Relaxed surfaces of Ba2Sn2Bi (Cmmm)

Miller indices refer to the conventional cell with roughly a = 4.8 Å, b = 16.1 Å, c = 4.9 Å. A slab's termination, or an adsorbate's site, needn't be the most stable one. Unless it was free, the lattice is the bulk crystal's, which may come from another functional.

A (010) slab (8 Ba, 4 Bi and 8 Sn atoms), relaxed in r2SCAN+rVV10:
20
Lattice="6.7323 0 0 -0.1542 6.7305 0 0 0 31.7693" pbc="T T F"
Bi -0.077 3.365 8.347
Ba 0 0 9.709
Ba 3.289 3.365 9.709
Sn 3.366 0 10.958
Sn -0.077 3.365 11.208
Sn 4.967 1.638 12.708
Sn 1.611 5.092 12.708
Ba 1.648 1.679 14.009
Ba 4.93 5.052 14.009
Bi 5.009 1.681 15.885
Bi 1.569 5.05 15.885
Ba 1.648 1.679 17.761
Ba 4.93 5.052 17.761
Sn 4.967 1.638 19.062
Sn 1.611 5.092 19.062
Sn -0.077 3.365 20.561
Sn 3.366 0 20.811
Ba 0 0 22.061
Ba 3.289 3.365 22.061
Bi -0.077 3.365 23.423

A (010) slab (4 Ba, 2 Bi and 4 Sn atoms), relaxed in r2SCAN+rVV10 with the first 4 atoms held:
10
Lattice="4.8146 0 0 0 4.7056 0 0 0 29.8831" pbc="T T F"
Ba 0 2.353 12.112
Bi 2.407 0 13.998
Ba 0 2.353 15.885
Sn 2.407 0 17.165
Ba 0 0 8.206
Sn 2.407 2.353 9.117
Sn 2.407 0 10.84
Sn 2.407 2.353 18.766
Ba 0 0 20.355
Bi 2.407 2.353 21.586

A (061) slab (24 Ba, 12 Bi and 24 Sn atoms), relaxed in r2SCAN+rVV10:
60
Lattice="9.4112 0 0 -2.3528 16.504 0 0 0 29.776" pbc="T T F"
Bi 4.706 13.897 8.127
Sn 4.705 8.377 8.291
Sn 0.001 8.464 8.325
Ba 2.41 11.174 8.467
Ba 7.002 11.175 8.467
Sn 2.354 7.709 9.781
Sn 7.058 7.713 9.778
Ba 0.001 4.972 9.937
Ba 4.705 4.972 9.937
Ba 2.363 15.823 10.27
Ba 7.049 15.824 10.269
Bi 2.351 2.186 10.455
Bi 7.061 2.187 10.511
Sn 0.001 12.959 10.484
Sn 4.704 13.158 10.905
Sn 2.301 11.982 11.987
Sn 7.11 11.981 11.986
Ba 0 9.298 12.105
Ba 4.705 9.321 12.111
Bi 2.348 6.327 12.525
Bi 7.063 6.326 12.519
Sn 2.354 0.276 12.69
Sn 7.057 0.273 12.722
Ba 0.008 3.288 13.178
Ba 4.697 3.286 13.164
Ba 0.001 13.565 14.268
Sn 7.064 16.415 14.35
Ba 4.704 13.579 14.376
Sn 2.347 16.422 14.357
Bi 2.341 10.534 14.888
Bi 7.07 10.535 14.888
Sn 7.064 4.646 15.419
Sn 2.347 4.654 15.426
Ba 4.707 7.49 15.4
Ba -0.001 7.503 15.508
Ba 2.345 1.276 16.598
Ba 7.067 1.278 16.612
Sn -0.002 4.289 17.086
Sn 4.707 4.291 17.054
Bi 2.348 14.742 17.257
Bi 7.063 14.741 17.251
Ba 4.706 11.747 17.665
Ba 0 11.77 17.67
Sn 2.301 9.087 17.79
Sn 7.11 9.086 17.789
Sn 4.707 7.91 18.871
Bi 0.002 2.378 19.321
Bi 4.703 2.377 19.264
Sn -0.001 8.109 19.292
Ba 2.363 5.245 19.507
Ba 7.049 5.245 19.506
Ba -0.001 16.096 19.839
Ba 4.706 16.096 19.839
Sn 2.354 13.356 19.998
Sn 7.057 13.359 19.995
Ba 2.409 9.893 21.309
Ba 7.001 9.894 21.309
Sn -0.001 12.605 21.451
Sn 4.706 12.691 21.485
Bi 4.705 7.172 21.649

A (041) slab (10 Ba, 5 Bi and 10 Sn atoms), relaxed in r2SCAN+rVV10:
25
Lattice="4.7056 0 0 -2.3528 12.5091 0 0 0 29.3635" pbc="T T F"
Sn 0 1.553 8.055
Ba 2.353 4.132 8.125
Sn 2.353 0.042 8.799
Bi 0 6.848 8.797
Ba 2.353 9.914 8.813
Sn 0 4.53 10.67
Bi 0 10.681 11.545
Ba 2.353 7.483 11.578
Ba 0 1.131 11.69
Sn 2.353 3.989 12.291
Sn 0 8.524 13.957
Ba 2.353 11.272 14.598
Bi 2.353 1.853 14.682
Ba 0 4.944 14.766
Sn 2.353 7.691 15.406
Sn 0 12.226 17.073
Ba 0 2.575 17.674
Bi 2.353 5.534 17.818
Ba 0 8.732 17.785
Sn 2.353 11.686 18.693
Sn 2.353 3.664 20.565
Ba 0 6.301 20.551
Bi 2.353 9.368 20.567
Ba 0 12.083 21.239
Sn 0 2.154 21.308

A (151) slab (12 Ba, 6 Bi and 12 Sn atoms), relaxed in r2SCAN+rVV10:
30
Lattice="6.7323 0 0 1.4903 11.5989 0 0 0 29.2801" pbc="T T F"
Ba 1.497 1.888 7.969
Sn 4.881 2.736 8.833
Sn 6.647 4.945 8.823
Bi 3.108 10.113 9.019
Ba 3.168 6.154 9.589
Ba 6.499 10.739 10.108
Sn 3.037 2.837 11.031
Bi 6.511 7.058 10.979
Sn 1.817 0.234 11.35
Ba 6.465 3.555 12.173
Ba 3.141 8.531 12.57
Sn 6.597 0.241 13.449
Bi 3.159 4.831 13.391
Sn 6.502 9.444 13.459
Ba 3.28 1.156 14.442
Ba 6.587 6.167 14.838
Sn 3.27 7.082 15.832
Sn 4.855 9.478 15.821
Bi 6.709 2.492 15.889
Ba 1.484 10.391 16.71
Ba 3.403 3.768 17.107
Sn 1.317 7.088 17.931
Sn 6.83 4.486 18.249
Bi 3.357 0.265 18.301
Ba 4.858 8.183 19.172
Ba 6.699 1.169 19.691
Bi 1.517 8.808 20.261
Sn 4.986 4.586 20.447
Sn 3.22 2.378 20.457
Ba 1.638 5.434 21.311
